Relaxed surfaces of Sm3Co2Ge3 (Cmcm)

Miller indices refer to the conventional cell with roughly a = 4.2 Å, b = 10.8 Å, c = 14.3 Å. A slab's termination, or an adsorbate's site, needn't be the most stable one. Unless it was free, the lattice is the bulk crystal's, which may come from another functional.

A (010) slab (8 Co, 12 Ge and 12 Sm atoms), relaxed in RPBE:
32
Lattice="4.2742 0 0 0 14.3071 0 0 0 24.5382" pbc="T T F"
Sm 0 1.468 7.881
Sm 0 5.685 7.881
Sm 2.137 10.73 8.299
Ge 2.137 7.74 8.388
Ge 2.137 13.721 8.388
Ge 2.137 3.577 8.594
Co 0 8.527 9.17
Co 0 12.934 9.17
Co 2.137 1.461 10.012
Co 2.137 5.692 10.012
Ge 0 10.73 10.401
Sm 0 3.577 10.739
Ge 0 0.556 10.809
Ge 0 6.598 10.809
Sm 2.137 8.725 11.383
Sm 2.137 12.736 11.383
Sm 2.137 1.571 13.155
Sm 2.137 5.582 13.155
Ge 0 7.709 13.729
Ge 0 13.751 13.729
Sm 0 10.73 13.799
Ge 0 3.577 14.137
Co 2.137 8.615 14.526
Co 2.137 12.846 14.526
Co 0 1.373 15.368
Co 0 5.78 15.368
Ge 2.137 10.73 15.944
Ge 2.137 0.586 16.15
Sm 2.137 3.577 16.239
Ge 2.137 6.567 16.15
Sm 0 8.622 16.657
Sm 0 12.839 16.657

A (010) slab with H added as an adsorbate (16 Co, 24 Ge, 1 H and 24 Sm atoms), relaxed in RPBE with the first 36 atoms held:
65
Lattice="8.5484 0 0 0 14.3071 0 0 0 24.5382" pbc="T T F"
Sm 0 1.468 6.631
Sm 4.274 1.468 6.631
Sm 0 5.685 6.631
Sm 4.274 5.685 6.631
Sm 2.137 10.73 7.049
Sm 6.411 10.73 7.049
Ge 2.137 7.74 7.138
Ge 6.411 7.74 7.138
Ge 2.137 13.721 7.138
Ge 6.411 13.721 7.138
Ge 2.137 3.577 7.344
Ge 6.411 3.577 7.344
Co 0 8.527 7.92
Co 4.274 8.527 7.92
Co 0 12.933 7.92
Co 4.274 12.933 7.92
Co 2.137 1.461 8.762
Co 6.411 1.461 8.762
Co 2.137 5.692 8.762
Co 6.411 5.692 8.762
Ge 0 10.73 9.151
Ge 4.274 10.73 9.151
Sm 0 3.577 9.489
Sm 4.274 3.577 9.489
Ge 0 0.556 9.558
Ge 4.274 0.556 9.558
Ge 0 6.598 9.558
Ge 4.274 6.598 9.558
Sm 2.137 8.725 10.133
Sm 6.411 8.725 10.133
Sm 2.137 12.736 10.133
Sm 6.411 12.736 10.133
Sm 2.137 1.571 11.905
Sm 6.411 1.571 11.905
Sm 2.137 5.582 11.905
Sm 6.411 5.582 11.905
Ge 0 13.729 12.445
Ge 4.274 7.75 12.472
Ge 4.274 13.776 12.491
Ge 0 7.633 12.608
Sm 0 10.694 12.554
Sm 4.274 10.771 12.553
Ge 0 3.546 12.831
Ge 4.274 3.588 12.923
Co 2.141 8.684 13.274
Co 6.408 8.684 13.274
Co 2.131 12.876 13.279
Co 6.417 12.876 13.279
Co 0 1.321 14.068
Co 4.274 1.388 14.11
Co 4.274 5.822 14.084
Co 0 5.621 14.274
Ge 2.136 10.777 14.704
Ge 6.412 10.777 14.704
Ge 2.156 6.645 14.846
Ge 6.393 6.645 14.846
Ge 2.145 0.616 14.908
Ge 6.404 0.616 14.908
Sm 2.074 3.626 14.999
Sm 6.474 3.626 14.999
Sm 0 8.669 15.446
Sm 4.274 8.679 15.408
Sm 0 12.877 15.41
Sm 4.274 12.876 15.433
H 0 4.723 15.596

A (010) slab with H added as an adsorbate (16 Co, 24 Ge, 1 H and 24 Sm atoms), relaxed in RPBE with the first 36 atoms held:
65
Lattice="8.5484 0 0 0 14.3071 0 0 0 24.5382" pbc="T T F"
Sm 0 1.468 6.631
Sm 4.274 1.468 6.631
Sm 0 5.685 6.631
Sm 4.274 5.685 6.631
Sm 2.137 10.73 7.049
Sm 6.411 10.73 7.049
Ge 2.137 7.74 7.138
Ge 6.411 7.74 7.138
Ge 2.137 13.721 7.138
Ge 6.411 13.721 7.138
Ge 2.137 3.577 7.344
Ge 6.411 3.577 7.344
Co 0 8.527 7.92
Co 4.274 8.527 7.92
Co 0 12.933 7.92
Co 4.274 12.933 7.92
Co 2.137 1.461 8.762
Co 6.411 1.461 8.762
Co 2.137 5.692 8.762
Co 6.411 5.692 8.762
Ge 0 10.73 9.151
Ge 4.274 10.73 9.151
Sm 0 3.577 9.489
Sm 4.274 3.577 9.489
Ge 0 0.556 9.558
Ge 4.274 0.556 9.558
Ge 0 6.598 9.558
Ge 4.274 6.598 9.558
Sm 2.137 8.725 10.133
Sm 6.411 8.725 10.133
Sm 2.137 12.736 10.133
Sm 6.411 12.736 10.133
Sm 2.137 1.571 11.905
Sm 6.411 1.571 11.905
Sm 2.137 5.582 11.905
Sm 6.411 5.582 11.905
Ge 4.279 7.707 12.501
Ge 8.544 7.707 12.501
Sm 4.278 10.726 12.549
Sm 8.544 10.726 12.549
Ge 0 13.753 12.489
Ge 4.274 13.753 12.489
Ge 0.004 3.598 12.9
Ge 4.27 3.598 12.9
Co 2.137 12.808 13.249
Co 2.137 8.545 13.265
Co 6.411 8.589 13.274
Co 6.411 12.829 13.286
Co 0.004 1.386 14.123
Co 4.27 1.386 14.123
Co 0.003 5.806 14.161
Co 4.271 5.806 14.161
Ge 2.137 10.707 14.669
Ge 6.411 10.685 14.698
Ge 2.137 0.533 14.89
Ge 6.411 0.592 14.911
Ge 2.137 6.518 14.914
Ge 6.411 6.622 14.897
Sm 2.137 3.514 15.003
Sm 6.411 3.605 14.991
Sm 4.284 12.823 15.409
Sm 8.538 12.823 15.409
Sm 0.078 8.624 15.502
Sm 4.196 8.624 15.502
H 2.137 7.771 16.372

A (010) slab with N added as an adsorbate (16 Co, 24 Ge, 1 N and 24 Sm atoms), relaxed in RPBE with the first 36 atoms held:
65
Lattice="8.5484 0 0 0 14.3071 0 0 0 24.5382" pbc="T T F"
Sm 0 1.468 6.631
Sm 4.274 1.468 6.631
Sm 0 5.685 6.631
Sm 4.274 5.685 6.631
Sm 2.137 10.73 7.049
Sm 6.411 10.73 7.049
Ge 2.137 7.74 7.138
Ge 6.411 7.74 7.138
Ge 2.137 13.721 7.138
Ge 6.411 13.721 7.138
Ge 2.137 3.577 7.344
Ge 6.411 3.577 7.344
Co 0 8.527 7.92
Co 4.274 8.527 7.92
Co 0 12.933 7.92
Co 4.274 12.933 7.92
Co 2.137 1.461 8.762
Co 6.411 1.461 8.762
Co 2.137 5.692 8.762
Co 6.411 5.692 8.762
Ge 0 10.73 9.151
Ge 4.274 10.73 9.151
Sm 0 3.577 9.489
Sm 4.274 3.577 9.489
Ge 0 0.556 9.558
Ge 4.274 0.556 9.558
Ge 0 6.598 9.558
Ge 4.274 6.598 9.558
Sm 2.137 8.725 10.133
Sm 6.411 8.725 10.133
Sm 2.137 12.736 10.133
Sm 6.411 12.736 10.133
Sm 2.137 1.571 11.905
Sm 6.411 1.571 11.905
Sm 2.137 5.582 11.905
Sm 6.411 5.582 11.905
Ge 0 7.755 12.416
Ge 0 13.706 12.416
Ge 4.274 7.626 12.646
Sm 0 10.73 12.568
Sm 4.274 10.73 12.575
Ge 4.274 13.834 12.646
Ge 4.274 3.577 12.704
Ge 0 3.577 12.843
Co 2.122 8.62 13.294
Co 6.426 8.62 13.294
Co 2.122 12.84 13.294
Co 6.426 12.84 13.294
Co 0 1.256 14.029
Co 0 5.898 14.029
Co 4.274 1.691 14.244
Co 4.274 5.463 14.244
Ge 2.139 10.73 14.719
Ge 6.409 10.73 14.719
N 4.274 3.577 14.833
Ge 2.192 0.594 14.875
Ge 6.356 0.594 14.875
Ge 2.192 6.559 14.875
Ge 6.356 6.559 14.875
Sm 2.003 3.577 15.086
Sm 6.546 3.577 15.086
Sm 0 8.575 15.389
Sm 0 12.886 15.389
Sm 4.274 8.639 15.475
Sm 4.274 12.822 15.475

A (010) slab with N added as an adsorbate (16 Co, 24 Ge, 1 N and 24 Sm atoms), relaxed in RPBE with the first 36 atoms held:
65
Lattice="8.5484 0 0 0 14.3071 0 0 0 24.5382" pbc="T T F"
Sm 0 1.468 6.631
Sm 4.274 1.468 6.631
Sm 0 5.685 6.631
Sm 4.274 5.685 6.631
Sm 2.137 10.73 7.049
Sm 6.411 10.73 7.049
Ge 2.137 7.74 7.138
Ge 6.411 7.74 7.138
Ge 2.137 13.721 7.138
Ge 6.411 13.721 7.138
Ge 2.137 3.577 7.344
Ge 6.411 3.577 7.344
Co 0 8.527 7.92
Co 4.274 8.527 7.92
Co 0 12.933 7.92
Co 4.274 12.933 7.92
Co 2.137 1.461 8.762
Co 6.411 1.461 8.762
Co 2.137 5.692 8.762
Co 6.411 5.692 8.762
Ge 0 10.73 9.151
Ge 4.274 10.73 9.151
Sm 0 3.577 9.489
Sm 4.274 3.577 9.489
Ge 0 0.556 9.558
Ge 4.274 0.556 9.558
Ge 0 6.598 9.558
Ge 4.274 6.598 9.558
Sm 2.137 8.725 10.133
Sm 6.411 8.725 10.133
Sm 2.137 12.736 10.133
Sm 6.411 12.736 10.133
Sm 2.137 1.571 11.905
Sm 6.411 1.571 11.905
Sm 2.137 5.582 11.905
Sm 6.411 5.582 11.905
Ge 4.21 7.714 12.47
Sm 4.339 10.73 12.504
Sm 8.514 10.73 12.497
Ge 4.21 13.747 12.47
Ge 8.493 7.697 12.567
Ge 8.493 13.764 12.567
Ge 0.036 3.577 12.907
Ge 4.309 3.577 12.896
Co 2.037 8.614 13.258
Co 6.323 8.587 13.265
Co 2.037 12.847 13.258
Co 6.323 12.874 13.265
Co 4.388 1.317 14.107
Co 4.388 5.836 14.107
Co 0.099 1.415 14.153
Co 0.099 5.739 14.153
Ge 2.262 10.73 14.522
Ge 6.4 10.73 14.684
Ge 2.2 0.563 14.893
Ge 6.551 0.554 14.911
Ge 2.2 6.591 14.893
Ge 6.551 6.599 14.911
Sm 2.217 3.577 14.999
Sm 6.462 3.577 14.998
Sm 4.353 8.602 15.419
Sm 4.353 12.859 15.419
Sm 0.155 8.807 15.592
Sm 0.155 12.654 15.592
N 1.248 10.73 16.169

A (010) slab (16 Co, 24 Ge and 24 Sm atoms), relaxed in RPBE with the first 36 atoms held:
64
Lattice="8.5484 0 0 0 14.3071 0 0 0 24.5382" pbc="T T F"
Sm 0 1.468 6.631
Sm 4.274 1.468 6.631
Sm 0 5.685 6.631
Sm 4.274 5.685 6.631
Sm 2.137 10.73 7.049
Sm 6.411 10.73 7.049
Ge 2.137 7.74 7.138
Ge 6.411 7.74 7.138
Ge 2.137 13.721 7.138
Ge 6.411 13.721 7.138
Ge 2.137 3.577 7.344
Ge 6.411 3.577 7.344
Co 0 8.527 7.92
Co 4.274 8.527 7.92
Co 0 12.933 7.92
Co 4.274 12.933 7.92
Co 2.137 1.461 8.762
Co 6.411 1.461 8.762
Co 2.137 5.692 8.762
Co 6.411 5.692 8.762
Ge 0 10.73 9.151
Ge 4.274 10.73 9.151
Sm 0 3.577 9.489
Sm 4.274 3.577 9.489
Ge 0 0.556 9.558
Ge 4.274 0.556 9.558
Ge 0 6.598 9.558
Ge 4.274 6.598 9.558
Sm 2.137 8.725 10.133
Sm 6.411 8.725 10.133
Sm 2.137 12.736 10.133
Sm 6.411 12.736 10.133
Sm 2.137 1.571 11.905
Sm 6.411 1.571 11.905
Sm 2.137 5.582 11.905
Sm 6.411 5.582 11.905
Ge 0 7.707 12.479
Ge 4.274 7.706 12.48
Sm 0 10.73 12.545
Sm 4.274 10.73 12.545
Ge 0 13.754 12.479
Ge 4.274 13.754 12.48
Ge 0 3.577 12.889
Ge 4.274 3.577 12.885
Co 2.137 8.619 13.27
Co 6.411 8.619 13.27
Co 2.137 12.841 13.27
Co 6.411 12.841 13.27
Co 0 1.376 14.117
Co 4.274 1.378 14.119
Co 0 5.777 14.117
Co 4.274 5.775 14.119
Ge 2.137 10.73 14.691
Ge 6.411 10.73 14.691
Ge 2.137 0.578 14.899
Ge 6.411 0.578 14.899
Ge 2.137 6.576 14.899
Ge 6.411 6.576 14.899
Sm 2.14 3.577 14.99
Sm 6.409 3.577 14.99
Sm 0 8.619 15.413
Sm 4.274 8.619 15.413
Sm 0 12.841 15.413
Sm 4.274 12.841 15.413

A (010) slab with S added as an adsorbate (16 Co, 24 Ge, 1 S and 24 Sm atoms), relaxed in RPBE with the first 36 atoms held:
65
Lattice="8.5484 0 0 0 14.3071 0 0 0 24.5382" pbc="T T F"
Sm 0 1.468 6.631
Sm 4.274 1.468 6.631
Sm 0 5.685 6.631
Sm 4.274 5.685 6.631
Sm 2.137 10.73 7.049
Sm 6.411 10.73 7.049
Ge 2.137 7.74 7.138
Ge 6.411 7.74 7.138
Ge 2.137 13.721 7.138
Ge 6.411 13.721 7.138
Ge 2.137 3.577 7.344
Ge 6.411 3.577 7.344
Co 0 8.527 7.92
Co 4.274 8.527 7.92
Co 0 12.933 7.92
Co 4.274 12.933 7.92
Co 2.137 1.461 8.762
Co 6.411 1.461 8.762
Co 2.137 5.692 8.762
Co 6.411 5.692 8.762
Ge 0 10.73 9.151
Ge 4.274 10.73 9.151
Sm 0 3.577 9.489
Sm 4.274 3.577 9.489
Ge 0 0.556 9.558
Ge 4.274 0.556 9.558
Ge 0 6.598 9.558
Ge 4.274 6.598 9.558
Sm 2.137 8.725 10.133
Sm 6.411 8.725 10.133
Sm 2.137 12.736 10.133
Sm 6.411 12.736 10.133
Sm 2.137 1.571 11.905
Sm 6.411 1.571 11.905
Sm 2.137 5.582 11.905
Sm 6.411 5.582 11.905
Ge 0.006 7.703 12.519
Ge 4.269 7.703 12.519
Sm 0.203 10.73 12.47
Sm 4.07 10.73 12.47
Ge 0.006 13.758 12.519
Ge 4.269 13.758 12.519
Ge 0 3.577 12.903
Ge 4.274 3.577 12.903
Co 6.412 8.558 13.226
Co 6.412 12.902 13.226
Co 2.137 8.622 13.28
Co 2.137 12.839 13.28
Co 0.023 1.369 14.15
Co 0.023 5.784 14.15
Co 4.25 1.369 14.15
Co 4.25 5.784 14.15
Ge 6.411 10.73 14.195
Ge 2.137 10.73 14.774
Ge 2.137 0.522 14.935
Ge 6.411 0.571 14.913
Ge 2.137 6.632 14.935
Ge 6.411 6.583 14.913
Sm 2.137 3.577 15.001
Sm 6.411 3.577 15.003
Sm 4.378 8.723 15.481
Sm 8.444 8.723 15.481
Sm 4.378 12.738 15.481
Sm 8.444 12.738 15.481
S 6.411 10.73 16.677

A (010) slab with S added as an adsorbate (16 Co, 24 Ge, 1 S and 24 Sm atoms), relaxed in RPBE with the first 36 atoms held:
65
Lattice="8.5484 0 0 0 14.3071 0 0 0 24.5382" pbc="T T F"
Sm 0 1.468 6.631
Sm 4.274 1.468 6.631
Sm 0 5.685 6.631
Sm 4.274 5.685 6.631
Sm 2.137 10.73 7.049
Sm 6.411 10.73 7.049
Ge 2.137 7.74 7.138
Ge 6.411 7.74 7.138
Ge 2.137 13.721 7.138
Ge 6.411 13.721 7.138
Ge 2.137 3.577 7.344
Ge 6.411 3.577 7.344
Co 0 8.527 7.92
Co 4.274 8.527 7.92
Co 0 12.933 7.92
Co 4.274 12.933 7.92
Co 2.137 1.461 8.762
Co 6.411 1.461 8.762
Co 2.137 5.692 8.762
Co 6.411 5.692 8.762
Ge 0 10.73 9.151
Ge 4.274 10.73 9.151
Sm 0 3.577 9.489
Sm 4.274 3.577 9.489
Ge 0 0.556 9.558
Ge 4.274 0.556 9.558
Ge 0 6.598 9.558
Ge 4.274 6.598 9.558
Sm 2.137 8.725 10.133
Sm 6.411 8.725 10.133
Sm 2.137 12.736 10.133
Sm 6.411 12.736 10.133
Sm 2.137 1.571 11.905
Sm 6.411 1.571 11.905
Sm 2.137 5.582 11.905
Sm 6.411 5.582 11.905
Ge 0 7.699 12.521
Ge 4.274 7.714 12.535
Ge 4.274 13.742 12.457
Ge 0 13.753 12.466
Sm 0 10.739 12.558
Sm 4.274 10.738 12.552
Ge 0 3.583 12.848
Ge 4.274 3.546 12.978
Co 2.135 8.726 13.249
Co 6.414 8.726 13.249
Co 2.133 12.883 13.294
Co 6.416 12.883 13.294
Co 0 1.349 14.082
Co 4.274 1.311 14.079
Co 4.274 5.706 14.095
Co 0 5.834 14.174
Ge 2.127 10.781 14.714
Ge 6.421 10.781 14.714
Ge 2.259 6.683 14.759
Ge 6.29 6.683 14.759
Ge 2.137 0.626 14.91
Ge 6.411 0.625 14.91
Sm 1.986 3.648 15.113
Sm 6.563 3.647 15.113
Sm 0 8.583 15.427
Sm 0 12.884 15.432
Sm 4.274 12.878 15.427
Sm 4.274 8.74 15.45
S 0 5.043 16.401
